Relaxed structures: Bi2Si2O7

In Bi2Si2O7, one Si atom in 6 was replaced by Ge, In or Sn. All runs used one cell of 33 atoms, in which the atoms and the lattice relaxed.

Bi2Si2O7 (C2/m), relaxed in r2SCAN:
{"group": "C2/m", "cell": {"a": 7.094, "b": 9.268, "c": 4.714, "beta": 99.98}, "sites": [["Bi", "4g", 0, 0.306, 0], ["O", "2c", 0, 0, 0.5], ["O", "4i", 0.1309, 0.5, 0.2644], ["O", "8j", 0.2496, 0.3544, 0.7489], ["Si", "4i", 0.2185, 0, 0.4286]]}

Ge substituting for Si in Bi2Si2O7 (C2/m), 1 in 6, relaxed in r2SCAN:
33
Lattice="6.2962 0 4.6872 4.3967 -4.6322 -4.6684 4.3967 4.6322 -4.6684" pbc="T T T"
Ge 10.036 0 -7.343
O 8.321 0 -6.955
Si 6.716 0 -6.649
O 6.34 -1.35 -5.829
O 10.879 0 -5.809
O 6.34 1.35 -5.829
Bi 7.991 -2.82 -4.706
Bi 7.991 2.82 -4.706
O 6.02 -3.176 -3.544
O 9.54 -1.354 -3.488
O 9.54 1.354 -3.488
O 6.02 3.176 -3.544
O 5.102 0 -3.431
O 12.219 0 -3.399
Si 9.161 0 -2.671
O 7.547 0 -2.37
Si 5.946 0 -2.016
O 9.108 -3.285 -1.158
O 5.583 -1.345 -1.178
O 2.826 0 -1.217
O 9.957 0 -1.229
O 5.583 1.345 -1.178
O 9.108 3.285 -1.158
Bi 7.151 -2.819 0.047
Bi 10.685 -1.786 0.012
Bi 10.685 1.786 0.012
Bi 7.151 2.819 0.047
O 8.702 -1.347 1.221
O 4.246 0 1.247
O 8.702 1.347 1.221
Si 8.31 0 2.038
O 6.69 0 2.341
Si 5.075 0 2.677

Ge substituting for Si in Bi2Si2O7 (C2/m), 1 in 6, relaxed in PBEsol:
33
Lattice="6.2763 0 4.6874 4.3983 -4.6371 -4.6893 4.3983 4.6371 -4.6893" pbc="T T T"
Ge 10.042 0 -7.394
O 8.325 0 -6.99
Si 6.719 0 -6.668
O 10.897 0 -5.859
O 6.359 -1.361 -5.838
O 6.359 1.361 -5.838
Bi 7.984 -2.822 -4.735
Bi 7.984 2.822 -4.735
O 6.004 -3.167 -3.581
O 6.004 3.167 -3.581
O 9.517 -1.364 -3.536
O 9.517 1.364 -3.536
O 5.077 0 -3.43
O 12.182 0 -3.413
Si 9.153 0 -2.711
O 7.54 0 -2.393
Si 5.938 0 -2.02
O 9.965 0 -1.271
O 9.111 -3.279 -1.158
O 5.591 -1.355 -1.173
O 2.836 0 -1.24
O 5.591 1.355 -1.173
O 9.111 3.279 -1.158
Bi 7.137 -2.821 0.034
Bi 10.664 -1.787 -0.009
Bi 10.664 1.787 -0.009
Bi 7.137 2.821 0.034
O 8.673 -1.357 1.189
O 8.673 1.357 1.189
O 4.204 0 1.263
Si 8.292 0 2.014
O 6.67 0 2.323
Si 5.056 0 2.686

Ge substituting for Si in Bi2Si2O7 (C2/m), 1 in 6, relaxed in HSE06:
33
Lattice="6.2566 0 4.6588 4.3957 -4.679 -4.6759 4.3957 4.679 -4.6759" pbc="T T T"
Ge 10.015 0 -7.384
O 8.313 0 -6.968
Si 6.717 0 -6.642
O 10.868 0 -5.854
O 6.346 -1.35 -5.822
O 6.346 1.35 -5.822
Bi 7.977 -2.881 -4.723
Bi 7.977 2.881 -4.723
O 5.994 -3.227 -3.583
O 5.994 3.227 -3.583
O 9.504 -1.353 -3.534
O 9.504 1.353 -3.534
O 5.089 0 -3.431
O 12.176 0 -3.421
Si 9.131 0 -2.715
O 7.528 0 -2.385
Si 5.935 0 -2.014
O 9.938 0 -1.276
O 9.088 -3.332 -1.166
O 5.574 -1.345 -1.178
O 2.832 0 -1.241
O 5.574 1.345 -1.178
O 9.088 3.332 -1.166
Bi 7.126 -2.88 0.024
Bi 10.648 -1.773 -0.024
Bi 10.648 1.773 -0.024
Bi 7.126 2.88 0.024
O 8.65 -1.347 1.17
O 4.217 0 1.245
O 8.65 1.347 1.17
Si 8.267 0 1.989
O 6.657 0 2.32
Si 5.051 0 2.675

In substituting for Si in Bi2Si2O7 (C2/m), 1 in 6, relaxed in r2SCAN:
33
Lattice="6.2749 0 4.7164 4.4483 -4.6238 -4.7861 4.4483 4.6238 -4.7861" pbc="T T T"
In 10.237 0 -7.647
O 8.331 0 -6.975
Si 6.749 0 -6.783
O 6.322 -1.351 -5.966
O 6.322 1.351 -5.966
O 11.077 0 -5.826
Bi 8.02 -2.759 -4.938
Bi 8.02 2.759 -4.938
Bi 4.454 -1.765 -4.772
Bi 4.454 1.765 -4.772
O 6.177 -2.88 -3.79
O 6.177 2.88 -3.79
O 9.597 -1.365 -3.65
O 9.597 1.365 -3.65
O 5.118 0 -3.486
O 12.251 0 -3.505
Si 9.231 0 -2.827
O 7.616 0 -2.586
Si 6.053 0 -2.115
O 9.991 0 -1.366
O 9.163 -3.278 -1.236
O 5.732 -1.339 -1.242
O 2.747 0 -1.233
O 5.732 1.339 -1.242
O 9.163 3.278 -1.236
Bi 7.173 -2.829 0.021
Bi 7.173 2.829 0.021
O 8.688 -1.346 1.217
O 8.688 1.346 1.217
O 4.109 0 1.273
Si 8.253 0 2.019
O 6.622 0 2.261
Si 5.016 0 2.67

In substituting for Si in Bi2Si2O7 (C2/m), 1 in 6, relaxed in PBEsol:
33
Lattice="6.2464 0 4.7203 4.4377 -4.6354 -4.8027 4.4377 4.6354 -4.8027" pbc="T T T"
In 10.234 0 -7.69
O 8.33 0 -7.008
Si 6.746 0 -6.802
O 6.332 -1.361 -5.977
O 6.332 1.361 -5.977
O 11.062 0 -5.862
Bi 7.998 -2.767 -4.959
Bi 7.998 2.767 -4.959
Bi 4.436 -1.764 -4.794
Bi 4.436 1.764 -4.794
O 6.141 -2.878 -3.808
O 6.141 2.878 -3.808
O 9.549 -1.376 -3.688
O 9.549 1.376 -3.688
O 5.079 0 -3.488
O 12.189 0 -3.515
Si 9.198 0 -2.859
O 7.584 0 -2.591
Si 6.018 0 -2.114
O 9.977 0 -1.402
O 9.151 -3.28 -1.228
O 5.704 -1.348 -1.234
O 2.746 0 -1.247
O 5.704 1.348 -1.234
O 9.151 3.28 -1.228
Bi 7.146 -2.838 0.014
Bi 7.146 2.838 0.014
O 8.658 -1.357 1.194
O 8.658 1.357 1.194
O 4.058 0 1.295
Si 8.228 0 2
O 6.591 0 2.235
Si 4.992 0 2.684

In substituting for Si in Bi2Si2O7 (C2/m), 1 in 6, relaxed in HSE06:
33
Lattice="6.2412 0 4.6713 4.4747 -4.6548 -4.8072 4.4747 4.6548 -4.8072" pbc="T T T"
In 10.235 0 -7.697
O 8.358 0 -6.983
Si 6.779 0 -6.789
O 6.348 -1.351 -5.977
O 6.348 1.351 -5.977
O 11.11 0 -5.893
Bi 8.027 -2.815 -4.967
Bi 8.027 2.815 -4.967
Bi 4.5 -1.749 -4.796
Bi 4.5 1.749 -4.796
O 6.194 -2.947 -3.858
O 6.194 2.947 -3.858
O 9.64 -1.369 -3.73
O 9.64 1.369 -3.73
O 12.268 0 -3.571
O 5.153 0 -3.48
Si 9.279 0 -2.912
O 7.666 0 -2.673
Si 6.129 0 -2.131
O 10.029 0 -1.448
O 9.139 -3.304 -1.268
O 5.828 -1.337 -1.25
O 2.764 0 -1.294
O 5.828 1.337 -1.25
O 9.139 3.304 -1.268
Bi 7.173 -2.86 -0.028
Bi 7.173 2.86 -0.028
O 8.578 -1.337 1.119
O 8.578 1.337 1.119
O 4.085 0 1.252
Si 8.17 0 1.948
O 6.565 0 2.278
Si 4.962 0 2.67

Sn substituting for Si in Bi2Si2O7 (C2/m), 1 in 6, relaxed in r2SCAN:
33
Lattice="6.2758 0 4.7479 4.4035 -4.6506 -4.7585 4.4035 4.6506 -4.7585" pbc="T T T"
Sn 10.213 0 -7.555
O 8.315 0 -7.064
Si 6.723 0 -6.764
O 6.336 -1.345 -5.934
O 6.336 1.345 -5.934
O 10.944 0 -5.774
Bi 8.003 -2.783 -4.899
Bi 8.003 2.783 -4.899
O 6.099 -2.972 -3.698
O 6.099 2.972 -3.698
O 9.529 -1.363 -3.582
O 9.529 1.363 -3.582
O 5.086 0 -3.492
O 12.199 0 -3.443
Si 9.157 0 -2.769
O 7.549 0 -2.5
Si 5.97 0 -2.09
O 9.933 0 -1.31
O 9.097 -3.306 -1.185
O 5.633 -1.34 -1.231
O 2.703 0 -1.194
O 5.633 1.34 -1.231
O 9.097 3.306 -1.185
Bi 10.662 -1.76 -0.025
Bi 10.662 1.76 -0.025
Bi 7.162 -2.823 0.096
Bi 7.162 2.823 0.096
O 8.7 -1.347 1.28
O 4.051 0 1.33
O 8.7 1.347 1.28
Si 8.25 0 2.071
O 6.602 0 2.26
Si 5.003 0 2.707

Sn substituting for Si in Bi2Si2O7 (C2/m), 1 in 6, relaxed in PBEsol:
33
Lattice="6.2256 0 4.7533 4.386 -4.6668 -4.7874 4.386 4.6668 -4.7874" pbc="T T T"
Sn 10.246 0 -7.636
O 8.318 0 -7.175
Si 6.737 0 -6.813
O 6.362 -1.348 -5.958
O 6.362 1.348 -5.958
O 10.882 0 -5.81
Bi 7.95 -2.781 -4.949
Bi 7.95 2.781 -4.949
O 6.059 -2.953 -3.73
O 6.059 2.953 -3.73
O 9.457 -1.377 -3.639
O 9.457 1.377 -3.639
O 5.032 0 -3.488
O 12.098 0 -3.458
Si 9.112 0 -2.818
O 7.507 0 -2.529
Si 5.934 0 -2.093
O 9.903 0 -1.363
O 9.065 -3.312 -1.177
O 5.618 -1.349 -1.223
O 2.656 0 -1.208
O 5.618 1.349 -1.223
O 9.065 3.312 -1.177
Bi 10.589 -1.758 -0.046
Bi 10.589 1.758 -0.046
Bi 7.107 -2.834 0.086
Bi 7.107 2.834 0.086
O 8.636 -1.357 1.252
O 8.636 1.357 1.252
O 3.925 0 1.39
Si 8.182 0 2.043
O 6.523 0 2.196
Si 4.948 0 2.731

Sn substituting for Si in Bi2Si2O7 (C2/m), 1 in 6, relaxed in HSE06:
33
Lattice="6.2467 0 4.7168 4.4116 -4.6953 -4.7651 4.4116 4.6953 -4.7651" pbc="T T T"
Sn 10.175 0 -7.582
O 8.309 0 -7.044
Si 6.721 0 -6.747
O 6.341 -1.349 -5.926
O 6.341 1.349 -5.926
O 10.966 0 -5.831
Bi 8.008 -2.85 -4.904
Bi 8.008 2.85 -4.904
O 6.076 -3.048 -3.751
O 6.076 3.048 -3.751
O 9.515 -1.359 -3.63
O 9.515 1.359 -3.63
O 5.092 0 -3.5
O 12.185 0 -3.47
Si 9.146 0 -2.813
O 7.545 0 -2.506
Si 5.968 0 -2.09
O 9.937 0 -1.361
O 9.092 -3.351 -1.196
O 5.627 -1.343 -1.24
O 2.746 0 -1.229
O 5.627 1.343 -1.24
O 9.092 3.351 -1.196
Bi 10.647 -1.749 -0.066
Bi 10.647 1.749 -0.066
Bi 7.155 -2.882 0.069
Bi 7.155 2.882 0.069
O 8.654 -1.346 1.223
O 8.654 1.346 1.223
O 4.067 0 1.311
Si 8.225 0 2.021
O 6.59 0 2.269
Si 4.995 0 2.706
